Relaxed surfaces of NiCrO3 (R-3)

Miller indices refer to the conventional cell with roughly a = 4.9 Å, c = 13.5 Å. A slab's termination, or an adsorbate's site, needn't be the most stable one. Unless it was free, the lattice is the bulk crystal's, which may come from another functional.

A (0001) slab (12 Cr, 12 Ni and 36 O atoms), relaxed in r2SCAN:
60
Lattice="4.8758 0 0 0.1232 8.5566 0 0 0 27.3369" pbc="T T F"
Ni 2.699 4.27 7.588
Ni 0.323 8.548 7.588
O 1.964 0.022 8.103
O 4.216 1.542 8.072
O 1.883 2.726 8.097
O 4.464 4.301 8.103
O 1.839 5.82 8.072
O 4.383 7.004 8.097
Cr 0.283 2.901 8.978
Cr 2.783 7.179 8.978
Cr 2.758 1.415 9.29
Cr 0.382 5.693 9.29
O 1.142 1.581 10.231
O 3.724 2.809 10.234
O 1.084 4.265 10.214
O 3.641 5.86 10.231
O 1.348 7.087 10.234
O 3.584 8.543 10.214
Ni 0.321 0.041 11.168
Ni 2.82 4.319 11.168
Ni 0.412 2.88 11.658
Ni 2.911 7.158 11.658
O 1.864 0.102 12.582
O 4.488 1.315 12.589
O 2.14 2.947 12.608
O 4.363 4.381 12.582
O 2.112 5.593 12.589
O 4.639 7.226 12.608
Cr 2.852 1.506 13.438
Cr 0.476 5.784 13.438
Cr 0.469 0.002 13.899
Cr 2.968 4.28 13.899
O 3.709 0.192 14.748
O 3.681 2.838 14.729
O 1.333 4.471 14.748
O 1.305 7.117 14.729
O 1.457 1.405 14.755
O 3.957 5.683 14.755
Ni 0.533 2.906 15.679
Ni 3.033 7.184 15.679
Ni 3 1.466 16.169
Ni 0.624 5.745 16.169
O 4.736 1.521 17.123
O 2.097 2.977 17.103
O 4.679 4.204 17.106
O 2.36 5.799 17.123
O 4.596 7.255 17.103
O 2.303 8.483 17.106
Cr 0.563 0.092 18.047
Cr 3.062 4.371 18.047
Cr 0.662 2.885 18.359
Cr 3.161 7.163 18.359
O 1.357 1.485 19.234
O 3.937 3.06 19.239
O 3.856 5.764 19.234
O 1.561 7.338 19.239
O 1.605 4.244 19.265
O 4.104 8.522 19.265
Ni 3.121 1.516 19.749
Ni 0.745 5.794 19.749

A (10-14) slab (16 Cr, 16 Ni and 48 O atoms), relaxed in r2SCAN:
80
Lattice="8.7248 0 0 2.9549 8.0569 0 0 0 24.8361" pbc="T T F"
O 7.425 3.35 7.284
O 4.54 7.379 7.284
O 0.941 1.772 7.927
O 4.804 2.646 7.908
O 6.781 5.8 7.927
O 10.644 6.675 7.908
Cr 0.035 0.029 8.242
Cr 5.875 4.058 8.242
Ni 2.882 2.123 8.268
Ni 8.722 6.151 8.268
Cr 8.376 2.835 8.557
Cr 5.491 6.863 8.557
O 3.558 0.398 8.843
Ni 5.458 0.988 8.752
O 7.389 1.205 8.849
O 9.398 4.427 8.843
Ni 2.573 5.017 8.752
O 4.504 5.234 8.849
O 6.808 3.678 9.691
O 3.923 7.707 9.691
O 2.771 3.262 9.785
O 8.611 7.291 9.785
O 8.907 2.466 10.499
O 6.022 6.494 10.499
O 5.06 1.646 10.599
O 2.175 5.674 10.599
Cr 9.914 4.006 10.812
Cr 7.029 8.035 10.812
Ni 6.991 2.005 10.86
Ni 4.107 6.033 10.86
Ni 0.802 0.764 11.35
Cr 3.701 2.777 11.345
Ni 6.642 4.792 11.35
Cr 9.541 6.805 11.345
O 7.599 0.312 11.625
O 2.726 1.105 11.551
O 4.714 4.34 11.625
O 8.565 5.134 11.551
O 2.131 3.569 12.337
O 7.971 7.598 12.337
O 6.861 3.111 12.499
O 3.976 7.139 12.499
O 4.277 2.34 13.211
O 10.117 6.368 13.211
O 9.151 1.546 13.285
O 6.266 5.575 13.285
Ni 2.349 1.888 13.487
Cr 5.29 3.903 13.491
Ni 8.189 5.916 13.487
Cr 11.13 7.932 13.491
Ni 4.885 0.647 13.976
Cr 7.802 2.674 14.024
Ni 2 4.675 13.976
Cr 4.918 6.702 14.024
O 6.817 1.006 14.237
O 3.932 5.034 14.237
O 2.969 0.186 14.338
O 8.809 4.214 14.338
O 2.183 3.002 15.146
O 6.22 3.418 15.052
O 8.023 7.03 15.146
O 3.335 7.446 15.052
O 4.488 1.446 15.987
O 8.318 2.253 15.993
O 10.327 5.475 15.987
O 5.433 6.282 15.993
Ni 6.418 1.663 16.084
Ni 3.533 5.692 16.084
Cr 9.34 3.845 16.279
Cr 6.455 7.873 16.279
Ni 0.269 0.529 16.568
Cr 3.117 2.622 16.594
Ni 6.109 4.557 16.568
Cr 8.957 6.651 16.594
O 7.072 0.005 16.928
O 2.211 0.88 16.91
O 4.187 4.034 16.928
O 8.05 4.908 16.91
O 1.567 3.33 17.552
O 7.407 7.358 17.552

A (10-17) slab (12 Cr, 12 Ni and 36 O atoms), relaxed in r2SCAN:
60
Lattice="4.8758 0 0 2.4091 10.9406 0 0 0 25.6213" pbc="T T F"
O 1.842 2.837 7.266
O 4.454 3.942 7.736
Ni 5.265 5.595 7.839
Cr 0.53 2.218 8.341
O 2.164 5.451 8.259
Cr 2.829 3.726 8.434
O 1.063 0.511 8.555
O 4.399 6.861 8.889
O 3.667 2.046 9.11
Ni 2.842 9.75 9.379
Ni 2.776 0.35 9.473
O 2.071 8.028 9.503
O 1.395 3.195 9.682
Cr 2.923 6.242 9.932
O 4.616 9.444 10.044
O 3.59 4.541 10.191
Cr 5.339 7.718 10.249
O 6.753 10.748 10.692
O 6.17 6.018 10.858
Ni 2.929 2.698 10.955
Ni 5.326 4.236 11.093
O 2.118 0.885 11.253
O 3.878 7.144 11.396
O 4.65 2.368 11.855
Cr 5.357 10.069 11.865
O 6.086 8.423 12.007
Cr 0.461 0.71 12.075
O 1.996 3.699 12.411
Ni 5.402 6.605 12.725
O 3.727 9.897 12.7
O 4.626 4.798 12.924
Ni 2.951 8.09 12.899
O 3.948 0.055 13.213
Cr 5.483 3.045 13.549
O 2.267 6.272 13.617
O 1.294 1.387 13.769
Cr 2.996 4.627 13.759
O 4.475 7.552 14.228
O 3.825 2.87 14.371
Ni 3.026 10.459 14.532
Ni 3.015 1.056 14.669
O 2.183 8.677 14.766
O 1.6 3.948 14.933
Cr 3.014 6.978 15.375
O 4.763 10.154 15.434
O 3.738 5.251 15.58
Cr 5.43 8.454 15.692
O 4.549 0.56 15.943
O 6.282 6.668 16.122
Ni 3.168 3.404 16.152
Ni 5.511 4.945 16.245
O 2.277 1.709 16.514
O 3.954 7.835 16.736
O 4.881 3.244 17.069
Cr 3.115 0.028 17.191
Cr 0.538 1.538 17.283
O 6.189 9.245 17.365
Ni 3.089 9.101 17.785
O 3.9 10.754 17.889
O 4.102 0.918 18.358

A (10-11) slab (8 Cr, 8 Ni and 24 O atoms, net moment 4 μB), relaxed in r2SCAN:
40
Lattice="4.8758 0 0 2.5899 4.7282 0 0 0 30.1872" pbc="T T F"
O 0.685 0.073 7.031
O 5.415 2.861 7.029
Cr 4.563 4.078 7.728
Ni 4.748 1.377 8.247
O 2.988 0.544 8.62
O 3.97 3.174 9.168
Ni 2.291 2.309 9.671
O 0.749 1.062 9.976
Cr 4.813 4.507 10.406
O 6.469 3.7 10.799
O 3.042 1.365 11.232
Cr 4.699 0.611 11.647
O 3.819 4.088 11.962
Ni 2.267 2.74 12.452
O 5.401 1.866 12.782
O 6.47 4.523 13.311
Ni 4.736 3.632 13.667
O 3.189 2.307 14.155
Cr 4.589 1.025 14.437
O 1.346 0.263 14.879
O 5.446 2.663 15.308
Cr 2.204 1.901 15.75
O 3.603 0.619 16.032
Ni 4.646 4.022 16.52
O 2.912 3.131 16.876
O 1.391 1.06 17.406
Ni 4.525 0.186 17.735
O 5.563 3.566 18.226
Cr 2.093 2.315 18.54
O 3.75 1.561 18.955
O 2.913 3.954 19.389
Cr 4.569 3.148 19.781
O 1.167 1.864 20.211
Ni 4.501 0.617 20.516
O 5.412 4.48 21.019
O 3.805 2.382 21.568
Ni 2.045 1.549 21.94
Cr 4.819 3.577 22.459
O 1.377 0.065 23.158
O 6.107 2.853 23.156
